Relaxed structures: Pnma Cs2S(001) on F-43m CdS(100)

3 cells of Cs2S(001) on 8 of CdS(100), with [100] along [01-1]; the film is strained by +3.2% and −2.1% in the plane and −0.5% along its normal. The learned potential PET-MAD placed the film on the substrate, for up to three pairs of terminations. DFT then relaxed up to 6 Å on each side of the interface, with the rest of the substrate held and the rest of the film rigid, and the same atoms of each slab alone.

The interface (64 Cd, 48 Cs and 88 S atoms), relaxed in r2SCAN+rVV10:
200
Lattice="0 8.2902 0 -16.5803 0 0 0 0 60.48" pbc="T T F"
S -14.609 4.136 7.534
S -6.318 4.136 7.534
S -10.463 8.281 7.534
S -2.173 8.281 7.534
Cd -10.334 1.603 9.28
Cd -2.044 1.603 9.28
Cd -14.483 2.537 9.292
Cd -6.193 2.537 9.292
Cd -14.479 5.748 9.28
Cd -6.189 5.748 9.28
Cd -10.338 6.682 9.292
Cd -2.048 6.682 9.292
S -16.572 2.068 10.695
S -12.419 2.076 10.692
S -8.282 2.068 10.695
S -4.129 2.076 10.692
S -16.564 6.221 10.692
S -12.427 6.213 10.695
S -8.274 6.221 10.692
S -4.137 6.213 10.695
Cd -12.457 0.001 12.164
Cd -4.167 0.001 12.164
Cd -12.416 4.144 12.169
Cd -8.312 4.146 12.164
Cd -4.126 4.144 12.169
Cd -0.021 4.146 12.164
Cd -16.561 8.289 12.169
Cd -8.271 8.289 12.169
S -14.508 0 13.622
S -10.363 0 13.622
S -6.218 0 13.622
S -2.072 0 13.622
S -14.508 4.145 13.622
S -10.363 4.145 13.622
S -6.218 4.145 13.622
S -2.072 4.145 13.622
Cd -14.508 2.072 15.087
Cd -10.363 2.072 15.087
Cd -6.218 2.072 15.087
Cd -2.072 2.072 15.087
Cd -14.508 6.218 15.087
Cd -10.363 6.218 15.087
Cd -6.218 6.218 15.087
Cd -2.072 6.218 15.087
S -12.435 2.072 16.553
S -8.29 2.072 16.553
S -4.145 2.072 16.553
S 0 2.072 16.553
S -12.435 6.218 16.553
S -8.29 6.218 16.553
S -4.145 6.218 16.553
S 0 6.218 16.553
Cd -12.435 0 18.018
Cd -8.29 0 18.018
Cd -4.145 0 18.018
Cd 0 0 18.018
Cd -12.435 4.145 18.018
Cd -8.29 4.145 18.018
Cd -4.145 4.145 18.018
Cd 0 4.145 18.018
S -14.508 0 19.484
S -10.363 0 19.484
S -6.218 0 19.484
S -2.072 0 19.484
S -14.508 4.145 19.484
S -10.363 4.145 19.484
S -6.218 4.145 19.484
S -2.072 4.145 19.484
Cd -14.508 2.072 20.949
Cd -10.363 2.072 20.949
Cd -6.218 2.072 20.949
Cd -2.072 2.072 20.949
Cd -14.508 6.218 20.949
Cd -10.363 6.218 20.949
Cd -6.218 6.218 20.949
Cd -2.072 6.218 20.949
S -12.435 2.072 22.415
S -8.29 2.072 22.415
S -4.145 2.072 22.415
S 0 2.072 22.415
S -12.435 6.218 22.415
S -8.29 6.218 22.415
S -4.145 6.218 22.415
S 0 6.218 22.415
Cd -12.435 0 23.88
Cd -8.29 0 23.88
Cd -4.145 0 23.88
Cd 0 0 23.88
Cd -12.435 4.145 23.88
Cd -8.29 4.145 23.88
Cd -4.145 4.145 23.88
Cd 0 4.145 23.88
S -14.508 0 25.346
S -10.363 0 25.346
S -6.218 0 25.346
S -2.072 0 25.346
S -14.508 4.145 25.346
S -10.363 4.145 25.346
S -6.218 4.145 25.346
S -2.072 4.145 25.346
Cd -10.352 2.049 26.789
Cd -2.069 2.05 26.784
Cd -14.52 2.086 26.774
Cd -6.22 2.083 26.789
Cd -14.503 6.2 26.807
Cd -10.328 6.244 26.814
Cd -6.232 6.208 26.82
Cd -2.106 6.244 26.81
S -12.452 2.024 28.248
S -16.574 2.024 28.276
S -8.285 2.026 28.264
S -4.141 2.053 28.252
S -12.417 6.237 28.312
S -0.013 6.237 28.297
S -8.277 6.276 28.401
S -4.171 6.301 28.367
Cd -11.983 4.123 29.563
Cd -8.723 4.115 29.606
Cd -3.734 4.141 29.579
Cd -0.47 4.128 29.564
Cd -16.052 0.008 29.731
Cd -12.953 0.035 29.725
Cd -4.551 0.074 29.834
Cd -7.873 0.054 29.868
S -10.382 3.711 31.319
S -2.093 3.948 31.337
S -6.196 0.504 31.534
S -14.495 8.162 31.588
Cs -6.008 5.819 33.444
Cs -11.681 5.986 33.627
Cs -0.418 5.987 33.632
Cs -14.322 2.716 34.33
Cs -8.775 2.659 34.283
Cs -3.301 2.668 34.354
S -8.807 7.524 34.431
S -3.281 7.553 34.478
S -14.327 7.745 34.891
Cs -6.055 0.252 36.154
Cs -11.458 0.35 36.266
Cs -0.609 0.353 36.273
S -6.05 3.628 36.441
S -11.567 3.686 36.433
S -0.503 3.693 36.438
Cs -8.795 5.698 37.242
Cs -3.288 5.709 37.264
Cs -14.328 5.705 37.427
Cs -14.33 1.631 38.755
Cs -8.803 1.631 38.755
Cs -3.276 1.631 38.755
S -11.566 7.734 39.464
S -6.04 7.734 39.464
S -0.513 7.734 39.464
Cs -11.566 4.323 39.827
Cs -6.04 4.323 39.827
Cs -0.513 4.323 39.827
Cs -14.33 6.836 41.342
Cs -8.803 6.836 41.342
Cs -3.276 6.836 41.342
S -14.33 3.424 41.705
S -8.803 3.424 41.705
S -3.276 3.424 41.705
Cs -11.567 1.237 42.413
Cs -6.04 1.237 42.413
Cs -0.513 1.237 42.413
Cs -11.568 5.383 43.938
Cs -6.041 5.383 43.938
Cs -0.514 5.383 43.938
S -14.33 7.569 44.646
S -8.803 7.569 44.646
S -3.277 7.569 44.646
Cs -14.33 2.691 45.01
Cs -8.803 2.691 45.01
Cs -3.277 2.691 45.01
Cs -11.566 0.178 46.525
Cs -6.04 0.178 46.525
Cs -0.513 0.178 46.525
S -11.567 3.588 46.888
S -6.04 3.588 46.888
S -0.513 3.588 46.888
Cs -14.33 5.777 47.596
Cs -8.803 5.777 47.596
Cs -3.276 5.777 47.596
Cs -14.324 1.597 49.081
Cs -8.797 1.597 49.081
Cs -3.271 1.597 49.081
S -11.569 7.804 49.967
S -6.043 7.804 49.967
S -0.516 7.804 49.967
Cs -11.565 4.411 50.116
Cs -6.038 4.411 50.116
Cs -0.512 4.411 50.116
S -14.331 3.448 51.874
S -8.805 3.448 51.874
S -3.278 3.448 51.874
Cs -14.327 6.824 51.944
Cs -8.8 6.824 51.944
Cs -3.273 6.824 51.944
Cs -11.564 1.764 52.821
Cs -6.038 1.764 52.821
Cs -0.511 1.764 52.821

The strained slab of Pnma Cs2S(001) alone (48 Cs and 24 S atoms), relaxed in r2SCAN+rVV10:
72
Lattice="0 8.2902 0 -16.5803 0 0 0 0 33.6" pbc="T T F"
Cs -11.559 5.85 7.212
Cs -6.032 5.85 7.212
Cs -0.506 5.85 7.212
Cs -14.323 2.65 8.102
Cs -8.796 2.65 8.102
Cs -3.269 2.65 8.102
S -14.323 7.55 8.104
S -8.796 7.55 8.104
S -3.269 7.55 8.104
Cs -11.56 0.236 9.849
Cs -6.033 0.236 9.849
Cs -0.506 0.236 9.849
S -11.559 3.63 10.015
S -6.032 3.63 10.015
S -0.505 3.63 10.015
Cs -14.321 5.721 10.912
Cs -8.795 5.721 10.912
Cs -3.268 5.721 10.912
Cs -14.325 1.598 12.379
Cs -8.798 1.598 12.379
Cs -3.271 1.598 12.379
S -11.561 7.701 13.088
S -6.035 7.701 13.088
S -0.508 7.701 13.088
Cs -11.561 4.29 13.451
Cs -6.035 4.29 13.451
Cs -0.508 4.29 13.451
Cs -14.325 6.803 14.966
Cs -8.798 6.803 14.966
Cs -3.271 6.803 14.966
S -14.325 3.391 15.329
S -8.798 3.391 15.329
S -3.271 3.391 15.329
Cs -11.562 1.204 16.038
Cs -6.035 1.204 16.038
Cs -0.508 1.204 16.038
Cs -11.562 5.349 17.562
Cs -6.036 5.349 17.562
Cs -0.509 5.349 17.562
S -14.325 7.536 18.27
S -8.798 7.536 18.27
S -3.272 7.536 18.27
Cs -14.325 2.658 18.634
Cs -8.798 2.658 18.634
Cs -3.272 2.658 18.634
Cs -11.561 0.145 20.149
Cs -6.035 0.145 20.149
Cs -0.508 0.145 20.149
S -11.562 3.555 20.512
S -6.035 3.555 20.512
S -0.508 3.555 20.512
Cs -14.325 5.743 21.22
Cs -8.798 5.743 21.22
Cs -3.271 5.743 21.22
Cs -14.319 1.564 22.706
Cs -8.793 1.564 22.706
Cs -3.266 1.564 22.706
S -11.564 7.771 23.591
S -6.038 7.771 23.591
S -0.511 7.771 23.591
Cs -11.56 4.378 23.74
Cs -6.034 4.378 23.74
Cs -0.507 4.378 23.74
S -14.326 3.415 25.498
S -8.8 3.415 25.498
S -3.273 3.415 25.498
Cs -14.322 6.79 25.568
Cs -8.795 6.79 25.568
Cs -3.268 6.79 25.568
Cs -11.559 1.73 26.445
Cs -6.032 1.73 26.445
Cs -0.506 1.73 26.445
